Relaxed surfaces of Pr4RuAg (F-43m)

Miller indices refer to the conventional cell with roughly a = 13.9 Å. A slab's termination, or an adsorbate's site, needn't be the most stable one. Unless it was free, the lattice is the bulk crystal's, which may come from another functional.

A (100) slab (8 Ag, 32 Pr and 8 Ru atoms), relaxed in r2SCAN+rVV10 with the first 17 atoms held:
48
Lattice="9.8252 0 0 0 9.8252 0 0 0 28.6289" pbc="T T F"
Pr 4.913 4.913 11.97
Pr 3.034 1.879 12.812
Pr 6.791 1.879 12.812
Pr 3.034 7.947 12.812
Pr 6.791 7.947 12.812
Pr 0 0 13.655
Ag 0 3.372 13.901
Ag 0 6.453 13.901
Ru 4.913 2.708 14.727
Ru 4.913 7.117 14.727
Pr 2.973 4.913 14.914
Pr 6.852 4.913 14.914
Pr 4.913 0 15.469
Pr 1.861 1.861 16.286
Pr 7.965 1.861 16.286
Pr 1.861 7.965 16.286
Pr 7.965 7.965 16.286
Pr 0 4.913 7.941
Pr 1.729 0 7.966
Pr 8.097 0 7.966
Ru 0 2.284 8.244
Ru 0 7.541 8.244
Pr 2.895 3.052 9.289
Pr 6.931 3.052 9.289
Pr 2.895 6.773 9.289
Pr 6.931 6.773 9.289
Pr 4.913 0 10.121
Ru 2.28 0 10.908
Ru 7.545 0 10.908
Pr 0 1.996 10.872
Pr 0 7.829 10.872
Ag 1.615 4.913 11.75
Ag 8.21 4.913 11.75
Pr 0 4.913 17.292
Pr 4.913 2.919 17.66
Pr 4.913 6.907 17.66
Ru 2.838 4.913 18.201
Ru 6.988 4.913 18.201
Ag 3.228 0 18.531
Ag 6.597 0 18.531
Pr 0 0 18.84
Pr 1.915 2.939 19.839
Pr 7.91 2.939 19.839
Pr 1.915 6.886 19.839
Pr 7.91 6.886 19.839
Ag 4.913 1.479 20.373
Ag 4.913 8.346 20.373
Pr 4.913 4.913 20.468

A (111) slab (8 Ag, 32 Pr and 8 Ru atoms), relaxed in r2SCAN+rVV10 with the first 20 atoms held:
48
Lattice="9.8252 0 0 -4.9126 8.5089 0 0 0 29.9044" pbc="T T F"
Pr 0 3.503 12.111
Pr -1.879 6.757 12.111
Pr 1.879 6.757 12.111
Ru 0 5.673 13.895
Ag 1.54 0.889 13.96
Ag 8.285 0.889 13.96
Ag 4.913 6.73 13.96
Pr 4.913 0.688 14.102
Pr 3.052 3.91 14.102
Pr 6.773 3.91 14.102
Pr 0 3.433 15.802
Pr -1.94 6.793 15.802
Pr 1.94 6.793 15.802
Ag 0 0 16.475
Pr 3.034 1.752 17.066
Pr 6.791 1.752 17.066
Pr 4.913 5.005 17.066
Ru -2.204 4.4 17.494
Ru 2.204 4.4 17.494
Ru 0 8.218 17.494
Pr 1.888 1.09 7.797
Pr 7.937 1.09 7.797
Pr 4.913 6.328 7.797
Ag 4.913 2.836 8.772
Pr -1.924 4.562 9.059
Pr 1.924 4.562 9.059
Pr 0 7.894 9.059
Ru 0 2.54 9.413
Ru -2.713 7.239 9.413
Ru 2.713 7.239 9.413
Pr 0 0 10.838
Pr 3.035 1.752 11.119
Pr 6.79 1.752 11.119
Pr 4.913 5.004 11.119
Pr 0 5.673 18.839
Pr 0 2.098 19.217
Pr -3.096 7.46 19.217
Pr 3.096 7.46 19.217
Pr 4.913 0.649 20.176
Pr 3.018 3.93 20.176
Pr 6.807 3.93 20.176
Ag 0 3.93 21.696
Ag -1.509 6.544 21.696
Ag 1.509 6.544 21.696
Ru 4.913 2.836 21.808
Pr 2.191 1.265 22.346
Pr 7.634 1.265 22.346
Pr 4.913 5.978 22.346

A (311) slab (12 Ag, 48 Pr and 12 Ru atoms), relaxed in r2SCAN+rVV10 with the first 28 atoms held:
72
Lattice="9.8252 0 0 -4.9126 16.2932 0 0 0 27.9438" pbc="T T F"
Ru 4.913 10.064 11.785
Pr 0 12.972 11.969
Pr -3.034 15.03 12.008
Pr 3.034 15.03 12.008
Ag 3.372 1.946 12.317
Ag 6.453 1.946 12.317
Pr 0 1.84 12.54
Pr 4.913 5.066 12.668
Pr 0 7.058 12.994
Pr -1.861 10.167 13.556
Pr 1.861 10.167 13.556
Pr 4.913 12.198 13.61
Ag 0 15.917 13.631
Ru 2.708 6.741 13.665
Ru 7.117 6.741 13.665
Ru 4.913 14.964 14.095
Pr 4.913 8.576 14.323
Pr 1.879 4.226 14.596
Pr 7.947 4.226 14.596
Ag 4.913 2.41 14.944
Pr -1.861 13.533 15.143
Pr 1.861 13.533 15.143
Pr 1.94 0.585 15.204
Pr 7.885 0.585 15.204
Ru 0 2.658 15.974
Pr 4.913 5.566 16.159
Pr -1.879 7.624 16.198
Pr 1.879 7.624 16.198
Pr 2.845 6.3 7.852
Pr 6.98 6.3 7.852
Pr 0 3.947 8.037
Pr 0 13.125 8.278
Pr 4.913 9.291 8.453
Ag -1.469 9.245 8.623
Ag 1.469 9.245 8.623
Pr 4.913 14.269 8.695
Pr 1.864 1.021 9.12
Pr 7.962 1.021 9.12
Pr 4.913 3.468 9.276
Ru 4.913 6.25 9.649
Ag 0 6.765 9.554
Ru -2.128 14.405 9.582
Ru 2.128 14.405 9.582
Pr -2.951 11.666 10.342
Pr 2.951 11.666 10.342
Pr 0 16.168 10.42
Ag 0 9.964 10.912
Pr 1.935 4.476 10.981
Pr 7.89 4.476 10.981
Pr 2.977 7.98 11.063
Pr 6.848 7.98 11.063
Ag 3.318 10.786 16.4
Ag 6.507 10.786 16.4
Pr 0 10.766 16.568
Pr 4.913 13.939 16.825
Pr 0 15.718 17.288
Ru -2.65 15.618 17.715
Ru 2.65 15.618 17.715
Pr 3.01 2.618 17.75
Pr 6.815 2.618 17.75
Pr 0 4.752 17.756
Ag 4.913 8.366 17.816
Ru 0 7.748 18.302
Pr 0 0.768 18.584
Ag 4.913 11.295 18.677
Ru 0 11.786 19.046
Pr 2.841 6.204 19.23
Pr 6.984 6.204 19.23
Pr -2.214 13.414 19.216
Pr 2.214 13.414 19.216
Pr -1.927 9.73 19.296
Pr 1.927 9.73 19.296

A (110) slab (12 Ag, 48 Pr and 12 Ru atoms), relaxed in r2SCAN+rVV10 with the first 24 atoms held:
72
Lattice="9.8252 0 0 0 13.8949 0 0 0 28.7575" pbc="T T F"
Pr 0 0.817 12.693
Pr 4.913 2.631 12.693
Ru 2.708 5.389 12.693
Ru 7.117 5.389 12.693
Pr 0 6.13 12.693
Pr 2.973 8.319 12.693
Pr 6.852 8.319 12.693
Pr 4.913 11.264 12.693
Ag 1.54 11.51 12.693
Ag 8.285 11.51 12.693
Ag 0 9.332 14.233
Pr 3.052 0 14.553
Pr 6.773 0 14.553
Pr 1.879 3.474 14.571
Pr 7.947 3.474 14.571
Pr 4.913 5.576 14.632
Ru 4.913 8.506 14.897
Ru 0 1.559 15.401
Pr 1.861 6.947 15.745
Pr 7.965 6.947 15.745
Pr 3.034 10.421 15.727
Pr 6.791 10.421 15.727
Pr 0 12.523 15.665
Ag 4.913 2.385 16.065
Pr 0 11.458 6.816
Pr 2.021 1.291 7.48
Pr 7.804 1.291 7.48
Pr 4.913 7.527 7.642
Pr 4.913 12.65 7.554
Pr 0 4.398 7.859
Ag 3.405 4.517 8.148
Ag 6.42 4.517 8.148
Ru 2.208 12.502 8.136
Ru 7.617 12.502 8.136
Ru 0 1.94 9.305
Ag 4.913 2.251 9.29
Pr 2.915 10.323 9.638
Pr 6.91 10.323 9.638
Pr 1.891 6.959 9.747
Pr 7.934 6.959 9.747
Pr 0 12.786 9.954
Ru 4.913 8.269 10.194
Pr 3.155 13.876 10.704
Pr 6.67 13.876 10.704
Pr 1.881 3.386 10.76
Pr 7.944 3.386 10.76
Pr 4.913 5.503 10.792
Ag 0 9.328 11.243
Pr 0 9.51 17.529
Pr 1.962 1.434 17.565
Pr 7.863 1.434 17.565
Ag 3.309 4.531 17.56
Ag 6.516 4.531 17.56
Pr 4.913 7.662 17.56
Pr 4.913 13.01 17.594
Pr 0 4.361 17.668
Ru 2.224 12.383 17.799
Ru 7.601 12.383 17.799
Ag 4.913 2.159 19.072
Pr 3.102 10.27 19.524
Pr 6.723 10.27 19.524
Pr 0 12.552 19.512
Pr 1.954 6.93 19.599
Pr 7.871 6.93 19.599
Ru 0 1.706 19.835
Ru 4.913 7.734 20.112
Pr 4.913 5.06 20.247
Pr 2.972 0.002 20.457
Pr 6.854 0.002 20.457
Ag 0 9.422 20.532
Pr 1.822 3.372 20.677
Pr 8.003 3.372 20.677

A (331) slab (16 Ag, 64 Pr and 16 Ru atoms), relaxed in r2SCAN+rVV10 with the first 39 atoms held:
96
Lattice="9.8252 0 0 4.9126 21.4135 0 0 0 28.5001" pbc="T T F"
Pr 9.825 4.201 12.213
Ag 3.372 4.441 12.156
Ag 6.453 4.441 12.156
Pr 9.825 12.634 12.218
Pr 7.947 17.601 12.172
Pr 11.704 17.601 12.172
Pr 3.034 10.574 12.641
Pr 6.791 10.574 12.641
Pr 1.94 1.335 12.889
Pr 7.885 1.335 12.889
Pr 6.773 14.225 12.986
Pr 12.877 14.225 12.986
Pr 1.861 7.189 13.42
Pr 7.965 7.189 13.42
Pr 9.825 20.618 13.391
Ru 7.117 19.897 13.561
Ru 12.534 19.897 13.561
Ru 4.913 8.901 13.888
Ag 4.913 2.674 14.155
Pr 4.913 17.212 14.193
Ag 9.825 9.857 14.345
Pr 9.825 15.447 14.61
Pr 4.913 6.109 14.818
Ru 9.825 2.023 14.991
Ag 8.285 12.33 15.344
Ag 11.365 12.33 15.344
Pr 1.879 4.077 15.359
Pr 7.947 4.077 15.359
Pr 4.913 12.09 15.401
Pr 4.913 20.523 15.406
Pr 7.947 18.463 15.829
Pr 11.704 18.463 15.829
Pr 2.973 9.224 16.076
Pr 6.852 9.224 16.076
Pr 3.052 0.7 16.174
Pr 6.773 0.7 16.174
Pr 9.825 7.094 16.578
Pr 6.773 15.078 16.608
Pr 12.877 15.078 16.608
Ag 9.825 8.54 8.233
Pr 4.913 20.666 8.242
Pr 9.825 11.856 8.581
Ru 4.913 7.037 8.981
Pr 3.057 9.527 8.996
Pr 6.768 9.527 8.996
Pr 9.825 17.711 9.045
Pr 4.913 4.393 9.295
Pr 1.826 2.611 9.439
Pr 7.999 2.611 9.439
Ag 6.428 17.987 9.406
Ag 13.222 17.987 9.406
Pr 1.937 6.264 9.693
Pr 7.888 6.264 9.693
Pr 7.834 14.839 9.673
Pr 11.817 14.839 9.673
Pr 4.913 12.626 10.146
Pr 8.009 20.758 10.286
Pr 11.641 20.758 10.286
Ru 7.648 11.941 10.373
Ru 12.002 11.941 10.373
Ru 9.825 0.907 10.502
Pr 9.825 9.258 11.101
Ag 4.913 16.078 11.091
Ag 4.913 1.906 11.287
Pr 4.913 7.464 11.505
Ru 9.825 15.616 11.544
Pr 4.913 19.644 11.689
Ru 2.649 6.397 16.959
Ru 7.177 6.397 16.959
Ag 9.825 10.432 17.333
Ru 9.825 17.184 17.384
Pr 4.913 3.401 17.498
Ag 4.913 17.662 17.495
Pr 9.825 1.79 17.692
Pr 9.825 14.038 17.707
Ru 4.913 9.91 18.218
Ag 6.42 20.165 18.275
Ag 13.231 20.165 18.275
Pr 9.825 20.165 18.467
Pr 4.913 6.89 18.559
Pr 2.971 11.857 18.649
Pr 6.855 11.857 18.649
Pr 1.868 4.705 19.194
Pr 7.957 4.705 19.194
Pr 2.004 8.48 19.206
Pr 7.821 8.48 19.206
Pr 7.838 17.212 19.4
Pr 11.812 17.212 19.4
Ru 7.585 14.417 19.463
Ru 12.065 14.417 19.463
Pr 4.913 14.866 19.913
Ru 9.825 2.638 20.077
Pr 2.429 1.229 20.183
Pr 7.396 1.229 20.183
Ag 4.913 3.669 20.389
Pr 9.825 14.005 21.07

A (511) slab (16 Ag, 64 Pr and 16 Ru atoms), relaxed in r2SCAN+rVV10 with the first 43 atoms held:
96
Lattice="9.8252 0 0 -4.9126 25.5266 0 0 0 25.4698" pbc="T T F"
Pr -3.034 19.937 10.651
Pr 3.034 19.937 10.651
Pr 4.913 11.568 11.045
Ru 4.913 14.376 11.068
Pr 4.913 4.378 11.286
Pr 0 6.396 11.28
Pr 1.861 9.555 11.324
Pr 7.965 9.555 11.324
Ag 0 18.203 11.293
Ag 3.372 1.242 11.451
Ag 6.453 1.242 11.451
Pr 0 1.175 11.689
Pr -3.034 23.553 11.674
Pr 3.034 23.553 11.674
Pr -2.973 16.446 11.848
Pr 2.973 16.446 11.848
Ru 2.708 6.194 11.993
Ru 7.117 6.194 11.993
Pr 0 21.516 11.973
Pr 4.913 8.111 12.342
Pr -1.861 13.135 12.337
Pr 1.861 13.135 12.337
Ru 4.913 18.617 12.268
Ag 0 24.693 13.128
Pr 1.879 3.865 13.325
Pr 7.947 3.865 13.325
Pr 4.913 21.022 13.719
Ru 4.913 23.83 13.742
Ag 4.913 2.131 13.967
Pr 4.913 13.832 13.96
Pr 0 15.85 13.954
Pr -1.861 19.009 13.999
Pr 1.861 19.009 13.999
Ag 3.372 10.696 14.125
Ag 6.453 10.696 14.125
Pr 1.879 7.48 14.348
Pr 7.947 7.48 14.348
Pr 0 10.629 14.363
Pr 1.94 0.373 14.522
Pr 7.885 0.373 14.522
Pr 4.913 5.443 14.647
Ru -2.708 15.648 14.668
Ru 2.708 15.648 14.668
Pr 3.015 10.437 8.048
Pr 6.811 10.437 8.048
Pr 4.913 2.073 8.086
Ag 0 5.967 8.307
Pr 0 20.903 8.366
Pr 4.913 22.112 8.542
Pr -3.081 25.202 8.489
Pr 3.081 25.202 8.489
Ru 4.913 4.471 8.606
Ag 0 8.866 8.902
Pr 3.05 14.193 9.008
Pr 6.775 14.193 9.008
Pr 4.913 17.399 8.962
Pr 3.064 6.859 9.147
Pr 6.761 6.859 9.147
Ag -1.563 17.302 9.17
Ag 1.563 17.302 9.17
Pr 0 12.17 9.368
Ru -2.089 22.54 9.423
Ru 2.089 22.54 9.423
Pr 1.944 3.515 9.534
Pr 7.881 3.515 9.534
Ru 4.913 9.183 9.538
Pr 0 24.396 9.885
Ag 0 15.171 10.54
Ru 0 2.629 15.034
Pr 4.913 17.543 14.98
Pr -1.875 22.715 15.094
Pr 1.875 22.715 15.094
Ag 4.913 8.432 15.775
Pr -1.82 13.316 16.079
Pr 1.82 13.316 16.079
Ru 0 8.186 16.275
Ag 4.913 11.7 16.306
Pr 0 4.963 16.418
Ag -3.375 20.115 16.466
Ag 3.375 20.115 16.466
Pr 3.031 2.739 16.68
Pr 6.794 2.739 16.68
Pr 4.913 23.327 16.78
Ru 0 11.207 16.944
Pr -1.881 16.997 16.948
Pr 1.881 16.997 16.948
Pr 0 20.257 17.024
Ru -2.623 25.17 17.041
Ru 2.623 25.17 17.041
Pr 2.291 9.853 17.241
Pr 7.534 9.853 17.241
Pr 4.913 14.766 17.172
Pr 0 24.919 17.351
Pr 2.95 6.432 17.552
Pr 6.876 6.432 17.552
Pr 0 1.196 17.737

A (211) slab (16 Ag, 64 Pr and 16 Ru atoms), relaxed in r2SCAN+rVV10 with the first 42 atoms held:
96
Lattice="9.8252 0 0 0 24.0667 0 0 0 26.614" pbc="T T F"
Pr 1.879 15.573 11.41
Pr 7.947 15.573 11.41
Pr 1.861 21.575 11.399
Pr 7.965 21.575 11.399
Ru 2.204 7.122 11.598
Ru 7.621 7.122 11.598
Pr 2.973 0.792 12.041
Pr 6.852 0.792 12.041
Ag 0 2.634 12.104
Pr 3.034 4.483 12.077
Pr 6.791 4.483 12.077
Pr 3.052 10.514 12.087
Pr 6.773 10.514 12.087
Ag 3.372 18.679 12.272
Ag 6.453 18.679 12.272
Pr 0 12.505 12.494
Pr 0 18.536 12.473
Pr 0 8.814 12.565
Ru 4.913 2.699 13.161
Ag 4.913 16.164 13.161
Pr 4.913 21.691 13.161
Ru 0 15.145 13.453
Pr 0 5.53 13.849
Pr 0 23.595 13.829
Pr 3.034 7.551 14.246
Pr 6.791 7.551 14.246
Pr 3.052 13.552 14.236
Pr 6.773 13.552 14.236
Ru 2.708 23.167 14.434
Ru 7.117 23.167 14.434
Pr 1.861 2.492 14.923
Pr 7.965 2.492 14.923
Pr 1.94 16.836 14.878
Pr 7.885 16.836 14.878
Ag 4.913 18.679 14.94
Pr 1.879 20.527 14.913
Pr 7.947 20.527 14.913
Ag 1.54 10.657 15.108
Ag 8.285 10.657 15.108
Pr 4.913 4.483 15.331
Pr 4.913 10.514 15.31
Pr 4.913 0.792 15.401
Pr 2.089 4.908 7.871
Pr 7.736 4.908 7.871
Ru 0 6.485 7.96
Pr 0 15.597 8.112
Pr 0 21.488 8.411
Pr 2.888 23.865 8.573
Pr 6.937 23.865 8.573
Ru 2.645 15.276 8.983
Ru 7.18 15.276 8.983
Pr 1.926 12.521 9.134
Pr 7.899 12.521 9.134
Pr 1.791 8.644 9.186
Pr 8.035 8.644 9.186
Pr 1.856 18.437 9.224
Pr 7.969 18.437 9.224
Pr 4.913 2.647 9.623
Ag 4.913 10.536 9.606
Pr 4.913 20.748 9.588
Ag 1.493 2.524 9.735
Ag 8.333 2.524 9.735
Pr 4.913 16.851 9.683
Ag 0 0.004 10.329
Ru 0 10.768 10.3
Ru 4.913 23.349 10.417
Pr 0 5.567 10.53
Pr 4.913 7.342 10.724
Pr 4.913 13.606 10.824
Ag 0 8.172 15.939
Pr 0 13.613 15.947
Ru 0 18.588 16.437
Ru 4.913 7.021 16.607
Pr 4.913 15.359 16.699
Pr 4.913 21.488 16.737
Pr 1.786 5.576 16.969
Pr 8.04 5.576 16.969
Ru 2.286 15.105 17.098
Ru 7.539 15.105 17.098
Pr 1.914 23.598 17.075
Pr 7.911 23.598 17.075
Ag 0 10.729 17.454
Ag 3.324 2.743 17.655
Ag 6.501 2.743 17.655
Pr 2.914 18.262 17.676
Pr 6.911 18.262 17.676
Pr 2.931 8.934 17.834
Pr 6.894 8.934 17.834
Ru 4.913 10.902 17.95
Pr 0 2.553 18.187
Pr 2.759 12.64 18.167
Pr 7.066 12.64 18.167
Pr 0 20.475 18.186
Pr 0 16.217 18.34
Ag 4.913 0.391 18.364
Pr 4.913 5.423 18.788

A (311) slab (12 Ag, 48 Pr and 12 Ru atoms), relaxed in r2SCAN+rVV10 with the first 26 atoms held:
72
Lattice="9.8252 0 0 -4.9126 16.2932 0 0 0 28.0001" pbc="T T F"
Pr 0 1.84 11.841
Pr 4.913 5.066 11.969
Pr 0 7.058 12.295
Pr -1.861 10.167 12.857
Pr 1.861 10.167 12.857
Pr 4.913 12.198 12.912
Ag 0 15.917 12.932
Ru 2.708 6.741 12.966
Ru 7.117 6.741 12.966
Ru 4.913 14.964 13.396
Pr 4.913 8.576 13.624
Pr 1.879 4.226 13.897
Pr 7.947 4.226 13.897
Ag 4.913 2.41 14.245
Pr -1.861 13.533 14.444
Pr 1.861 13.533 14.444
Pr 1.94 0.585 14.505
Pr 7.885 0.585 14.505
Ru 0 2.658 15.275
Pr 4.913 5.566 15.46
Pr -1.879 7.624 15.499
Pr 1.879 7.624 15.499
Ag 3.372 10.833 15.808
Ag 6.453 10.833 15.808
Pr 0 10.728 16.031
Pr 4.913 13.954 16.159
Pr 0 13.906 7.322
Pr 4.913 14.382 8.109
Pr 4.913 3.464 8.345
Pr 1.88 1.003 8.469
Pr 7.946 1.003 8.469
Ru -2.12 14.523 8.954
Ru 2.12 14.523 8.954
Ag 0 7.166 9.279
Ru 4.913 5.707 9.354
Pr -2.963 11.668 9.62
Pr 2.963 11.668 9.62
Pr 4.913 0.145 9.897
Pr 1.96 4.561 10.098
Pr 7.865 4.561 10.098
Pr 3.091 7.93 10.288
Pr 6.734 7.93 10.288
Ag 0 9.872 10.289
Ru 4.913 10.11 11.123
Pr 0 13.065 11.066
Pr -3.031 15.046 11.38
Pr 3.031 15.046 11.38
Ag 3.263 2.061 11.711
Ag 6.563 2.061 11.711
Pr 0 15.897 16.585
Pr 3.076 2.785 16.977
Pr 6.75 2.785 16.977
Pr 0 4.954 17.139
Ag 4.913 8.413 17.052
Ru 0 8.102 17.488
Ru -2.823 15.577 17.48
Ru 2.823 15.577 17.48
Pr 0 1.24 17.758
Ag 4.913 11.465 18.137
Pr -1.8 13.075 18.199
Pr 1.8 13.075 18.199
Pr 3.029 6.083 18.609
Pr 6.796 6.083 18.609
Ru 0 10.898 18.695
Pr -2.283 9.513 18.77
Pr 2.283 9.513 18.77
Pr 4.913 14.457 19.46
Ag 1.528 3.352 19.615
Ag 8.298 3.352 19.615
Pr 3.065 0.364 19.731
Pr 6.76 0.364 19.731
Pr 4.913 3.479 20.105

A (511) slab (16 Ag, 64 Pr and 16 Ru atoms), relaxed in r2SCAN+rVV10 with the first 43 atoms held:
96
Lattice="9.8252 0 0 -4.9126 25.5266 0 0 0 26.0594" pbc="T T F"
Pr 3.052 2.937 11.127
Pr 6.773 2.937 11.127
Ag 4.913 11.585 11.096
Pr 4.913 23.287 11.089
Pr 0 25.304 11.083
Ag -3.372 20.15 11.254
Ag 3.372 20.15 11.254
Pr -1.879 16.935 11.477
Pr 1.879 16.935 11.477
Pr 0 20.083 11.492
Pr 1.94 9.828 11.651
Pr 7.885 9.828 11.651
Pr 4.913 14.898 11.776
Ru -2.708 25.102 11.797
Ru 2.708 25.102 11.797
Pr 0 1.493 12.145
Pr 3.052 6.517 12.14
Pr 6.773 6.517 12.14
Ru 0 11.999 12.071
Ag 4.913 18.075 12.931
Pr -1.879 22.774 13.128
Pr 1.879 22.774 13.128
Pr 0 14.404 13.522
Ru 0 17.212 13.545
Pr 0 7.214 13.763
Pr 4.913 9.232 13.757
Pr 3.052 12.391 13.802
Pr 6.773 12.391 13.802
Ag 4.913 21.04 13.77
Ag 1.54 4.078 13.928
Ag 8.285 4.078 13.928
Pr 3.034 0.862 14.151
Pr 6.791 0.862 14.151
Pr 4.913 4.011 14.166
Pr -1.94 19.282 14.325
Pr 1.94 19.282 14.325
Ru 2.204 9.03 14.471
Ru 7.621 9.03 14.471
Pr 4.913 24.352 14.45
Ru 0 21.454 14.745
Pr 0 10.948 14.819
Pr -3.052 15.972 14.814
Pr 3.052 15.972 14.814
Pr 1.894 3.795 7.829
Pr 7.931 3.795 7.829
Pr 4.913 21.055 7.846
Pr 4.913 14.416 8.085
Pr 0 15.544 8.33
Pr -1.834 18.643 8.317
Pr 1.834 18.643 8.317
Ru 4.913 23.449 8.409
Ag 4.913 2.302 8.729
Pr 1.963 7.573 8.706
Pr 7.862 7.573 8.706
Pr 0 10.714 8.867
Ag 3.382 10.683 8.945
Ag 6.443 10.683 8.945
Pr 1.865 0.247 8.955
Pr 7.96 0.247 8.955
Pr 4.913 5.532 9.179
Ru -2.805 15.962 9.186
Ru 2.805 15.962 9.186
Ru 0 2.557 9.34
Pr -1.98 22.394 9.385
Pr 1.98 22.394 9.385
Pr 4.913 17.8 9.699
Ag 4.913 8.539 10.333
Pr -1.97 13.332 10.387
Pr 1.97 13.332 10.387
Ru 0 8.016 10.53
Pr 0 5.053 10.721
Ag 0 1.804 15.586
Pr 3.077 6.714 15.874
Pr 6.748 6.714 15.874
Ru 4.913 1.563 16.082
Ag 0 5.121 16.12
Pr 0 23.815 16.168
Ag -1.554 13.474 16.331
Ag 1.554 13.474 16.331
Pr 0 16.702 16.548
Pr -3.05 21.619 16.493
Pr 3.05 21.619 16.493
Ru 4.913 4.59 16.741
Pr 3.002 10.36 16.801
Pr 6.823 10.36 16.801
Pr 4.913 13.632 16.842
Ru -2.288 18.557 16.84
Ru 2.288 18.557 16.84
Pr 2.617 3.251 17.027
Pr 7.208 3.251 17.027
Pr 4.913 18.227 17.04
Pr 0 8.205 17.16
Pr -2.901 25.333 17.354
Pr 2.901 25.333 17.354
Pr 0 20.091 17.526
Ag 0 11.455 17.766

A (310) slab (20 Ag, 80 Pr and 20 Ru atoms), relaxed in r2SCAN+rVV10 with the first 44 atoms held:
120
Lattice="13.8949 0 0 0 21.9698 0 0 0 27.0068" pbc="T T F"
Ru 5.389 14.393 11.532
Pr 0 1.365 11.606
Pr 3.474 12.342 11.63
Pr 8.319 14.511 11.768
Ag 2.385 18.395 11.995
Pr 10.421 0.323 12.147
Ag 11.51 3.705 12.126
Pr 6.947 11.284 12.138
Pr 12.523 7.053 12.174
Ru 1.559 6.816 12.292
Ru 8.506 17.35 12.518
Pr 5.576 17.114 12.636
Pr 3.474 1.874 12.663
Pr 0 12.883 12.671
Ag 4.563 20.462 12.684
Ag 9.332 5.772 12.815
Pr 1.372 9.655 13.041
Pr 6.947 0.832 13.204
Pr 10.421 11.825 13.18
Ru 12.336 9.774 13.278
Pr 0.817 4.394 13.503
Pr 6.13 4.394 13.503
Pr 2.631 15.379 13.503
Pr 11.264 15.379 13.503
Ru 12.336 20.984 13.729
Pr 6.947 7.956 13.803
Pr 10.421 18.933 13.827
Pr 1.372 21.102 13.965
Ag 9.332 3.016 14.192
Pr 3.474 6.914 14.344
Ag 4.563 10.296 14.323
Pr 0 17.875 14.335
Pr 5.576 13.644 14.371
Ru 8.506 13.407 14.489
Ru 1.559 1.971 14.715
Pr 12.523 1.735 14.833
Ag 11.51 5.083 14.881
Pr 10.421 8.465 14.86
Pr 6.947 19.474 14.868
Ag 2.385 12.363 15.012
Pr 8.319 16.246 15.238
Pr 0 7.423 15.401
Pr 3.474 18.416 15.377
Ru 5.389 16.365 15.475
Pr 12.376 16.473 7.533
Pr 13.706 21.52 8.344
Pr 3.466 10.757 8.377
Ru 0.918 16.118 8.482
Ag 4.464 7.632 8.663
Pr 10.355 20.343 8.735
Pr 1.941 18.695 8.796
Pr 7.107 9.585 8.885
Ag 9.484 14.662 8.917
Ru 12.992 18.767 8.921
Pr 10.955 1.92 9.019
Pr 10.272 5.95 9.084
Pr 6.268 13.217 9.135
Pr 0.676 13.34 9.088
Pr 2.822 2.305 9.185
Pr 7.064 16.913 9.34
Ru 12.134 7.513 9.556
Pr 1.202 7.938 9.585
Pr 3.506 15.614 9.849
Pr 5.718 0.407 9.856
Pr 13.642 4.662 9.907
Ag 9.279 11.857 10.08
Ru 8.718 0.525 10.154
Ru 1.585 10.787 10.277
Ag 4.724 19.015 10.273
Pr 6.848 6.265 10.407
Pr 12.502 10.422 10.352
Pr 10.436 17.293 10.511
Ag 11.614 13.858 10.613
Ag 2.364 21.33 10.646
Ru 5.23 2.952 10.92
Pr 8.283 3.16 10.913
Pr 3.448 5.218 10.943
Pr 13.893 16.323 10.983
Pr 9.613 8.677 11.273
Pr 7.808 19.83 11.282
Pr 4.298 8.827 11.373
Pr 13.111 19.813 11.351
Pr 4.298 21.931 15.634
Pr 9.613 0.111 15.734
Pr 7.808 10.927 15.725
Pr 13.111 10.945 15.656
Pr 13.893 14.435 16.024
Pr 3.448 3.569 16.063
Pr 8.283 5.628 16.094
Ru 5.23 5.836 16.086
Ag 2.364 9.428 16.361
Ag 11.614 16.899 16.394
Pr 10.436 13.465 16.495
Pr 6.848 2.523 16.6
Ag 4.724 11.742 16.734
Ru 1.585 19.971 16.73
Pr 12.502 20.336 16.655
Ru 8.718 8.263 16.853
Ag 9.279 18.901 16.926
Pr 13.642 4.126 17.1
Pr 5.718 8.381 17.151
Pr 3.506 15.144 17.158
Pr 1.202 0.85 17.421
Ru 12.134 1.275 17.45
Pr 7.064 13.845 17.667
Pr 2.822 6.482 17.822
Pr 10.272 2.837 17.923
Pr 0.676 17.418 17.919
Pr 6.268 17.54 17.872
Pr 10.955 6.868 17.987
Ru 12.992 11.991 18.086
Ag 9.484 16.096 18.09
Pr 7.107 21.173 18.122
Pr 1.941 12.062 18.211
Ag 4.464 1.156 18.344
Pr 10.355 10.415 18.272
Ru 0.918 14.64 18.524
Pr 3.466 20.001 18.63
Pr 13.706 9.238 18.663
Pr 12.376 14.284 19.473
